Relaxed point defects in CuHg2InSe4 (Cm)

Each is one defect in a periodic cell, named by the atoms that it adds and removes. Nearby atoms may have rearranged, and its site needn't be the most stable one. Unless it was free, the lattice is the bulk crystal's, which may come from another functional.

In in place of one Se atom (Cu6Hg12In7Se23, charge -3), loosely relaxed in r2SCAN+rVV10:
48
Lattice="4.4582 -6.2945 6.46 4.4582 6.2945 6.46 -11.2025 -6.2945 6.376" pbc="T T T"
In -1.689 -2.101 2.989
Se -1.614 -4.196 4.67
Se -1.795 0.029 4.674
Se 2.248 2.069 5.246
Se 2.238 -2.069 5.341
Hg 0.928 -4.35 5.468
Hg 0.666 -0.001 5.537
Se -5.367 -4.282 5.579
Cu 4.319 -2.082 6.541
Cu 4.303 2.131 6.521
Cu -3.239 -4.41 6.585
Cu -3.108 -0.072 6.827
Se 4.679 -4.17 7.68
Se 4.624 0.034 7.7
Se 4.681 4.207 7.712
Se -2.936 -2.268 7.778
Se -3.102 -6.397 7.883
Se -7.595 -6.2 8.141
Se 0.605 -4.068 8.156
Se 0.446 0.041 8.357
Hg -8.671 -3.799 9.031
Hg -8.678 -8.411 9.144
In -5.083 -1.936 9.248
In -5.266 -6.234 9.29
Hg -0.825 -2.102 9.44
In 2.803 -4.133 9.461
In 2.753 0 9.504
Hg -0.887 2.16 9.456
Hg -0.641 -5.863 9.806
Hg -2.482 -8.217 10.671
Se -5.546 -4.014 10.81
Se -5.401 -8.291 10.991
Se -4.864 0.025 11.037
Se 2.769 -2.072 11.184
Hg -3.183 -4.989 11.677
Se 6.959 -0.111 11.652
Se -1.071 -2.564 11.939
Hg -2.18 -0.239 12.051
Hg 5.259 -2.1 12.226
In -1.052 -6.484 12.481
Cu -6.609 -0.004 12.825
Cu 0.996 -2.073 13.019
Se -2.771 -8.237 14.226
Se 1.418 -4.187 14.277
Se -2.839 -4.137 14.561
Se 4.896 -1.963 14.86
Hg -4.222 -6.287 15.406
In -0.639 -4.123 15.936

In in place of one Se atom (Cu6Hg12In7Se23, charge -2, atomic moments summing to 0.7 μB), loosely relaxed in r2SCAN+rVV10:
48
Lattice="4.4582 -6.2945 6.46 4.4582 6.2945 6.46 -11.2025 -6.2945 6.376" pbc="T T T"
In -1.664 -2.116 3.034
Se -1.587 -4.191 4.699
Se -1.734 -0.008 4.719
Se 2.336 2.086 5.201
Se 2.314 -2.097 5.348
Se -5.384 -4.352 5.408
Hg 0.786 0.027 5.457
Hg 0.902 -4.266 5.812
Cu -11.147 -6.246 6.401
Cu -3.273 -4.152 6.519
Cu 4.404 -2.043 6.542
Cu 4.329 2.159 6.559
Cu -3.072 0.046 6.792
Se -3.275 -6.254 7.672
Se 4.611 -4.144 7.708
Se 4.685 0.063 7.698
Se 4.669 4.24 7.712
Se -2.957 -2.129 7.787
Se -7.62 -6.249 8.209
Se 0.572 -0.139 8.281
Se 0.397 -4.413 8.458
Hg -8.692 -3.814 8.943
Hg -8.762 -8.551 9.134
In -5.289 -6.212 9.325
In -5.104 -1.952 9.265
Hg -0.679 2.003 9.265
Hg -0.817 -2.177 9.428
In 2.748 -4.188 9.517
In 2.834 0.008 9.522
Hg -1.296 -6.321 9.596
Se -5.518 -3.999 10.839
Hg -2.372 -8.501 10.979
Se -5.192 -8.274 11.029
Se -4.975 0.058 11.029
Se 2.805 -2.076 11.173
Hg -2.989 -4.723 11.506
Se 6.894 -0.053 11.698
Se -1.068 -2.397 11.955
Hg -2.46 -0.205 12.038
Hg 5.3 -2.142 12.187
In -1.018 -6.318 12.494
Cu 1.064 -2.054 12.974
Se -2.755 -8.161 14.206
Se 1.466 -4.093 14.275
Se -2.787 -4.151 14.522
Se 4.956 -2.043 14.828
Hg -4.205 -6.231 15.488
In -0.602 -4.09 15.906

In in place of one Cu atom (Cu5Hg12In7Se24, charge +2), loosely relaxed in r2SCAN+rVV10:
48
Lattice="4.4582 -6.2945 6.46 4.4582 6.2945 6.46 -11.2025 -6.2945 6.376" pbc="T T T"
In -1.769 -2.114 3.089
Se -1.656 -4.222 4.669
Se -1.641 -0.007 4.693
Se -5.4 -4.12 5.264
Se 2.412 -2.065 5.358
Se 2.408 2.077 5.359
Hg 0.747 -4.001 5.713
Hg 0.814 0.004 5.666
Cu -3.326 -4.192 6.471
Cu -3.347 0 6.459
Se -3.207 -6.296 7.614
Se -3.151 -2.093 7.609
Se 4.689 0.002 7.69
Se 4.681 -4.097 7.806
Se 4.684 4.094 7.805
Se -7.373 -6.292 8.239
Se 0.432 -4.226 8.346
Se 0.482 0.003 8.332
Hg -1.037 -2.073 9.147
Hg -1.028 2.089 9.143
Hg -8.689 -8.402 9.178
Hg -1.136 -6.289 9.189
Hg -8.689 -4.182 9.179
In -5.065 -6.303 9.426
In -5.049 -2.168 9.355
In 2.687 -4.201 9.549
In 2.793 -0.008 9.456
Se -4.85 -0.004 10.97
Se -5.037 -8.402 11.058
Se -5.037 -4.198 11.056
Se 2.799 -2.085 11.126
Se -0.947 -2.152 11.728
Se 6.604 0.006 11.701
Se -0.987 -6.283 11.76
Hg -2.556 -8.366 11.948
Hg -2.559 -4.2 11.952
Hg -2.311 0.015 12.081
Hg 5.199 -2.282 12.165
Cu -6.694 -8.354 12.864
Cu -6.694 -4.233 12.862
Cu 1.132 -2.105 12.93
In 8.882 -0.002 12.869
Se 1.313 -4.203 14.069
Se -2.892 -8.396 14.669
Se -2.89 -4.189 14.674
Se 4.895 -2.055 14.803
Hg -4.302 -6.293 15.48
In -0.585 -4.14 15.815

In in place of one Hg atom (Cu6Hg11In7Se24, charge +1), loosely relaxed in r2SCAN+rVV10:
48
Lattice="4.4582 -6.2945 6.46 4.4582 6.2945 6.46 -11.2025 -6.2945 6.376" pbc="T T T"
In -1.668 -2.089 3.028
Se -1.651 -4.202 4.651
Se -1.642 -0.002 4.666
Se -5.398 -4.22 5.299
Se 2.392 -2.108 5.334
Se 2.378 2.125 5.335
Hg 0.834 -4.206 5.556
Hg 0.859 0.005 5.62
Cu -11.163 -6.291 6.429
Cu -3.304 -4.209 6.486
Cu 4.491 -2.097 6.512
Cu 4.475 2.106 6.511
Se -3.196 -2.087 7.618
Se -3.082 -6.295 7.719
Se 4.65 -4.195 7.681
Se 4.647 0.006 7.67
Se 4.653 4.201 7.681
Se -7.336 -6.289 8.284
Se 0.432 -4.201 8.324
Se 0.455 -0.002 8.304
Hg -8.859 -8.381 9.118
In -0.852 -6.298 9.095
Hg -8.861 -4.196 9.12
Hg -1.11 -2.024 9.19
Hg -1.107 2.031 9.184
In -5.074 -2.101 9.428
In -5.051 -6.307 9.474
In 2.782 -4.216 9.481
In 2.762 -0.003 9.454
Se -5.009 -8.411 11.091
Se -5.028 -4.193 11.085
Se 2.793 -2.099 11.104
Se -5.011 -0.006 11.082
Se -1.011 -6.296 11.636
Se -0.955 -2.097 11.762
Se 6.857 0.002 11.794
Hg 5.273 -2.07 12.004
Hg -2.537 -8.46 12.061
Hg -2.564 -4.153 12.051
Hg -2.541 -0.008 12.05
Cu 1.078 -6.29 12.88
Cu 1.14 -2.078 12.939
Se 1.264 -4.202 14.076
Se -2.917 -8.375 14.728
Se -2.909 -4.201 14.726
Se 4.899 -2.094 14.781
Hg -4.429 -6.278 15.58
In -0.61 -4.208 15.891

One Cu vacancy (Cu11Hg24In12Se48, charge -1), relaxed in r2SCAN+rVV10:
95
Lattice="6.7444 0 -12.836 3.3722 12.589 -6.418 15.6607 0 0.0841" pbc="T T T"
Se 10.29 10.542 -18.085
Se 21.798 10.483 -17.32
Hg 12.37 10.492 -16.554
Hg 20.307 8.403 -16.485
In 16.264 8.388 -16.21
In 24.137 10.472 -16.19
In 16.25 12.586 -16.223
Se 8.473 4.178 -14.595
Se 16.32 6.291 -14.558
Se 8.485 8.383 -14.593
Se 16.322 10.489 -14.565
Se 8.481 12.586 -14.615
Se 20.341 4.18 -13.878
Se 12.507 6.286 -13.93
Se 20.343 8.388 -13.889
Se 12.525 10.496 -13.95
Se 20.355 12.587 -13.893
Hg 18.875 1.987 -13.608
Hg 10.96 4.18 -13.639
Hg 18.811 6.276 -13.595
Hg 10.977 8.404 -13.642
Hg 18.804 10.495 -13.591
Cu 14.628 2.091 -12.775
Cu 6.781 4.17 -12.764
Cu 14.615 6.292 -12.763
Cu 6.787 8.393 -12.797
Cu 14.621 10.495 -12.766
Se 6.92 2.052 -11.667
Se 14.788 -0.001 -11.581
Se 14.781 4.19 -11.589
Se 6.944 6.298 -11.628
Se 14.786 8.393 -11.586
Se 6.953 10.49 -11.631
Se 14.794 12.587 -11.579
Se 10.57 0.003 -10.934
Se 18.428 2.105 -10.903
Se 10.583 4.188 -10.934
Se 18.417 6.299 -10.894
Se 10.59 8.399 -10.934
Se 18.416 10.506 -10.902
Hg 16.954 0.001 -10.073
Hg 8.998 2.105 -10.135
Hg 16.937 4.185 -10.068
Hg 9.092 6.291 -10.108
Hg 16.935 8.407 -10.052
Hg 9.09 10.502 -10.097
Hg 16.898 12.587 -9.982
In 20.766 2.111 -9.772
In 12.893 4.193 -9.791
In 12.904 8.395 -9.783
In 12.905 12.586 -9.783
In 20.73 6.306 -9.731
In 20.732 10.527 -9.741
Se 5.113 4.2 -8.176
Se 5.101 8.406 -8.176
Se 5.068 12.585 -8.18
Se 12.949 2.092 -8.146
Se 12.948 6.29 -8.14
Se 12.977 10.488 -8.133
Se 9.152 2.092 -7.531
Se 16.971 4.197 -7.472
Se 9.134 6.301 -7.511
Se 16.969 8.405 -7.461
Se 9.136 10.511 -7.504
Se 17.138 12.581 -7.422
Hg 7.587 0 -7.239
Hg 15.432 2.091 -7.172
Hg 7.603 4.185 -7.222
Hg 15.439 6.308 -7.178
Hg 7.587 8.408 -7.22
Hg 15.494 10.592 -7.19
Cu 3.427 0.002 -6.381
Cu 3.414 4.2 -6.379
Cu 11.253 10.496 -6.355
Cu 11.249 2.091 -6.346
Cu 11.243 6.294 -6.344
Cu 3.409 8.425 -6.345
Se 3.579 2.103 -5.213
Se 11.413 4.193 -5.168
Se 3.572 6.294 -5.21
Se 11.408 8.395 -5.171
Se 7.226 0.001 -4.526
Se 15.043 2.081 -4.483
Se 7.219 4.193 -4.514
Se 15.044 6.289 -4.476
Se 7.209 8.406 -4.515
Hg 5.717 2.091 -3.681
Hg 5.72 6.303 -3.69
Hg 13.563 4.182 -3.633
In 9.532 4.185 -3.364
In 17.359 2.056 -3.322
In 17.357 6.279 -3.314
Se 9.61 2.092 -1.714
Se 5.766 2.077 -1.088
Hg 4.155 0.001 -0.829
